Relaxed structures: Pm-3m YZn(111) on Pnma Fe3C(010)

2 cells of YZn(111) on 2 of Fe3C(010), with [10-1] along [100]; the film is strained by +4.3% and +2.9% in the plane and −1.9% along its normal. The learned potential PET-MAD placed the film on the substrate, for up to three pairs of terminations. DFT then relaxed up to 6 Å on each side of the interface, with the rest of the substrate held and the rest of the film rigid, and the same atoms of each slab alone.

The interface (16 C, 48 Fe, 12 Y and 12 Zn atoms), relaxed in r2SCAN+rVV10:
88
Lattice="0 5.1679 0 -9.0766 0 0 0 0 38.4" pbc="T T F"
C -7.091 0.647 7.492
C -2.552 0.647 7.492
Fe -6.068 2.386 7.492
Fe -1.529 2.386 7.492
C -8.793 3.231 7.492
C -4.255 3.231 7.492
Fe -5.278 4.97 7.492
Fe -0.74 4.97 7.492
Fe -8.339 1.679 8.722
Fe -3.801 1.679 8.722
Fe -7.545 4.263 8.722
Fe -3.007 4.263 8.722
Fe -6.07 0.905 9.522
Fe -1.532 0.905 9.522
Fe -5.276 3.489 9.522
Fe -0.738 3.489 9.522
Fe -8.337 0.198 10.752
Fe -3.798 0.198 10.752
C -4.822 1.937 10.752
C -0.283 1.937 10.752
Fe -7.547 2.782 10.752
Fe -3.009 2.782 10.752
C -6.524 4.521 10.752
C -1.986 4.521 10.752
Fe -6.07 0.905 11.982
Fe -1.532 0.905 11.982
Fe -5.276 3.489 11.982
Fe -0.738 3.489 11.982
Fe -8.339 1.679 12.782
Fe -3.801 1.679 12.782
Fe -7.545 4.263 12.782
Fe -3.007 4.263 12.782
C -7.091 0.647 14.012
C -2.552 0.647 14.012
Fe -6.068 2.386 14.012
Fe -1.529 2.386 14.012
C -8.793 3.231 14.012
C -4.255 3.231 14.012
Fe -5.278 4.97 14.012
Fe -0.74 4.97 14.012
Fe -8.351 1.661 15.238
Fe -7.537 4.265 15.242
Fe -3.8 1.669 15.261
Fe -3.015 4.28 15.255
Fe -6.058 0.934 16.037
Fe -1.538 0.905 16.046
Fe -5.253 3.492 16.044
Fe -0.724 3.499 16.027
C -0.211 1.907 17.19
C -6.531 4.501 17.241
Fe -8.299 0.164 17.329
C -4.744 1.939 17.273
Fe -7.514 2.756 17.255
Fe -2.979 2.805 17.287
C -1.957 4.518 17.269
Fe -3.731 0.214 17.429
Fe -5.924 0.844 18.446
Fe -0.716 3.4 18.444
Fe -5.231 3.543 18.43
Fe -1.459 0.978 18.462
Fe -8.147 1.542 19.283
Fe -3.675 1.911 19.417
Fe -7.478 4.093 19.375
Fe -2.749 4.269 19.427
Zn -0.549 4.966 20.379
Zn -6.091 2.33 20.474
Y -5.073 4.928 21.128
Y -1.079 2.405 21.243
Zn -8.046 0.017 22.137
Zn -3.954 2.375 22.116
Y -6.883 2.567 23.244
Y -2.188 5.03 23.19
Zn -5.267 5.146 24.177
Zn -0.744 2.48 24.258
Y -3.777 2.531 25.116
Y -8.296 5.111 25.184
Zn -6.769 2.532 26.203
Zn -2.23 5.116 26.203
Y -0.721 2.53 27.226
Y -5.259 5.114 27.226
Zn -3.74 2.533 28.179
Zn -8.278 5.117 28.179
Y -6.761 2.531 29.221
Y -2.223 5.115 29.221
Zn -0.703 2.533 30.291
Zn -5.241 5.117 30.291
Y -3.734 2.532 31.057
Y -8.272 5.116 31.057

The strained slab of Pm-3m YZn(111) alone (12 Y and 12 Zn atoms), relaxed in r2SCAN+rVV10:
24
Lattice="0 5.1679 0 -9.0766 0 0 0 0 24" pbc="T T F"
Zn -2.715 0.346 6.669
Zn -7.255 2.921 6.67
Y -5.722 0.338 7.441
Y -1.185 2.928 7.441
Zn -8.737 0.345 8.207
Zn -4.2 2.923 8.21
Y -2.691 0.34 9.433
Y -7.23 2.925 9.433
Zn -5.717 0.342 10.415
Zn -1.179 2.925 10.415
Y -8.747 0.341 11.39
Y -4.209 2.925 11.39
Zn -2.68 0.343 12.426
Zn -7.218 2.927 12.426
Y -5.709 0.34 13.449
Y -1.171 2.924 13.449
Zn -8.728 0.343 14.403
Zn -4.189 2.927 14.403
Y -2.672 0.341 15.444
Y -7.211 2.925 15.444
Zn -5.691 0.344 16.515
Zn -1.153 2.928 16.515
Y -8.722 0.342 17.281
Y -4.184 2.926 17.281

The interface (16 C, 48 Fe, 12 Y and 12 Zn atoms), relaxed in r2SCAN+rVV10:
88
Lattice="0 5.1679 0 -9.0766 0 0 0 0 38.4" pbc="T T F"
Fe -8.339 1.679 7.384
Fe -3.801 1.679 7.384
Fe -7.545 4.263 7.384
Fe -3.007 4.263 7.384
C -7.091 0.647 8.614
C -2.552 0.647 8.614
Fe -6.068 2.386 8.614
Fe -1.529 2.386 8.614
C -8.793 3.231 8.614
C -4.255 3.231 8.614
Fe -5.278 4.97 8.614
Fe -0.74 4.97 8.614
Fe -8.339 1.679 9.844
Fe -3.801 1.679 9.844
Fe -7.545 4.263 9.844
Fe -3.007 4.263 9.844
Fe -6.07 0.905 10.643
Fe -1.532 0.905 10.643
Fe -5.276 3.489 10.643
Fe -0.738 3.489 10.643
Fe -8.337 0.198 11.874
Fe -3.798 0.198 11.874
C -4.822 1.937 11.874
C -0.283 1.937 11.874
Fe -7.547 2.782 11.874
Fe -3.009 2.782 11.874
C -6.524 4.521 11.874
C -1.986 4.521 11.874
Fe -6.07 0.905 13.104
Fe -1.532 0.905 13.104
Fe -5.276 3.489 13.104
Fe -0.738 3.489 13.104
Fe -8.339 1.679 13.903
Fe -3.801 1.679 13.903
Fe -7.545 4.263 13.903
Fe -3.007 4.263 13.903
C -7.095 0.656 15.139
C -2.554 0.652 15.137
Fe -6.06 2.383 15.115
Fe -1.533 2.387 15.141
C -8.807 3.236 15.127
C -4.256 3.238 15.137
Fe -5.285 4.967 15.12
Fe -0.755 4.969 15.135
Fe -8.354 1.704 16.361
Fe -3.789 1.701 16.374
Fe -7.559 4.265 16.355
Fe -3.02 4.287 16.373
Fe -6.095 0.918 17.122
Fe -5.267 3.491 17.148
Fe -1.525 0.891 17.184
Fe -0.75 3.542 17.167
C -6.608 4.479 18.23
C -4.802 1.916 18.302
Fe -8.381 0.181 18.399
Fe -3.796 0.185 18.408
C -0.231 1.937 18.358
Fe -7.528 2.714 18.428
Fe -3.041 2.822 18.463
C -2.015 4.555 18.57
Fe -5.992 0.693 19.513
Fe -1.561 1.089 19.571
Fe -5.393 3.424 19.558
Fe -0.715 3.467 19.568
Zn -3.92 1.619 20.512
Zn -7.685 4.2 20.472
Y -3.005 4.211 21.126
Y -8.125 1.625 21.223
Zn -5.931 4.583 22.03
Zn -1.891 1.663 22.143
Y -4.906 1.941 23.173
Y -0.209 4.308 23.18
Zn -3.322 4.519 24.147
Zn -7.863 1.793 24.252
Y -1.821 1.87 25.107
Y -6.324 4.46 25.136
Zn -4.797 1.874 26.177
Zn -0.258 4.458 26.177
Y -7.826 1.872 27.199
Y -3.287 4.456 27.199
Zn -1.768 1.875 28.153
Zn -6.306 4.459 28.153
Y -4.789 1.873 29.194
Y -0.251 4.457 29.194
Zn -7.808 1.875 30.265
Zn -3.269 4.459 30.265
Y -1.762 1.874 31.031
Y -6.3 4.458 31.031

The interface (16 C, 48 Fe, 12 Y and 12 Zn atoms), relaxed in r2SCAN+rVV10:
88
Lattice="0 5.1679 0 -9.0766 0 0 0 0 38.4" pbc="T T F"
C -7.091 0.647 7.251
C -2.552 0.647 7.251
Fe -6.068 2.386 7.251
Fe -1.529 2.386 7.251
C -8.793 3.231 7.251
C -4.255 3.231 7.251
Fe -5.278 4.97 7.251
Fe -0.74 4.97 7.251
Fe -8.339 1.679 8.481
Fe -3.801 1.679 8.481
Fe -7.545 4.263 8.481
Fe -3.007 4.263 8.481
Fe -6.07 0.905 9.281
Fe -1.532 0.905 9.281
Fe -5.276 3.489 9.281
Fe -0.738 3.489 9.281
Fe -8.337 0.198 10.511
Fe -3.798 0.198 10.511
C -4.822 1.937 10.511
C -0.283 1.937 10.511
Fe -7.547 2.782 10.511
Fe -3.009 2.782 10.511
C -6.524 4.521 10.511
C -1.986 4.521 10.511
Fe -6.07 0.905 11.741
Fe -1.532 0.905 11.741
Fe -5.276 3.489 11.741
Fe -0.738 3.489 11.741
Fe -8.339 1.679 12.541
Fe -3.801 1.679 12.541
Fe -7.545 4.263 12.541
Fe -3.007 4.263 12.541
C -7.091 0.647 13.771
C -2.552 0.647 13.771
Fe -6.068 2.386 13.771
Fe -1.529 2.386 13.771
C -8.793 3.231 13.771
C -4.255 3.231 13.771
Fe -5.278 4.97 13.771
Fe -0.74 4.97 13.771
Fe -3.829 1.642 14.982
Fe -8.313 1.709 15.033
Fe -2.97 4.222 14.978
Fe -7.575 4.286 15.006
Fe -5.272 3.505 15.731
Fe -1.559 0.941 15.755
Fe -6.097 0.911 15.881
Fe -0.768 3.48 15.896
C -6.586 4.505 16.898
C -2.095 4.461 16.945
Fe -3.846 0.145 17.034
C -4.816 1.856 17.026
Fe -3.072 2.753 17.028
Fe -8.333 0.224 17.131
C -0.316 1.923 17.083
Fe -7.688 2.88 17.158
Fe -1.524 0.753 18.093
Fe -5.469 3.37 18.058
Fe -6.03 0.634 18.522
Fe -1.12 3.336 18.522
Fe -3.701 1.735 19.069
Fe -8.304 1.796 19.157
Fe -3.506 4.298 19.216
Fe -8.121 4.505 19.331
Y -5.977 3.083 20.624
Y -1.429 0.608 20.714
Zn -4.454 0.518 21.225
Zn -8.986 3.152 21.307
Y -7.541 0.539 22.319
Y -3.044 3.161 22.349
Zn -1.563 0.552 23.598
Zn -6.11 3.142 23.561
Y -4.547 0.566 24.354
Y 0 3.133 24.365
Zn -7.526 0.555 25.397
Zn -2.994 3.149 25.411
Y -1.486 0.558 26.477
Y -6.024 3.142 26.477
Zn -4.508 0.559 27.471
Zn -9.046 3.143 27.471
Y -7.536 0.554 28.44
Y -2.998 3.138 28.44
Zn -1.481 0.557 29.611
Zn -6.019 3.141 29.611
Y -4.499 0.556 30.459
Y -9.038 3.14 30.459
Zn -7.498 0.559 31.173
Zn -2.96 3.143 31.173

The strained slab of Pm-3m YZn(111) alone (12 Y and 12 Zn atoms), relaxed in r2SCAN+rVV10:
24
Lattice="0 5.1679 0 -9.0766 0 0 0 0 24" pbc="T T F"
Y -1.51 0.303 6.686
Y -6.046 2.887 6.686
Zn -4.514 0.302 7.468
Zn -9.052 2.889 7.468
Y -7.566 0.303 8.572
Y -3.027 2.885 8.573
Zn -1.516 0.299 9.596
Zn -6.055 2.888 9.596
Y -4.537 0.303 10.537
Y -9.075 2.884 10.538
Zn -7.557 0.299 11.544
Zn -3.019 2.888 11.544
Y -1.496 0.301 12.589
Y -6.034 2.885 12.589
Zn -4.518 0.302 13.583
Zn -9.056 2.886 13.583
Y -7.546 0.297 14.552
Y -3.008 2.881 14.552
Zn -1.491 0.3 15.723
Zn -6.03 2.884 15.723
Y -4.51 0.299 16.571
Y -9.048 2.883 16.571
Zn -7.509 0.301 17.285
Zn -2.97 2.885 17.285
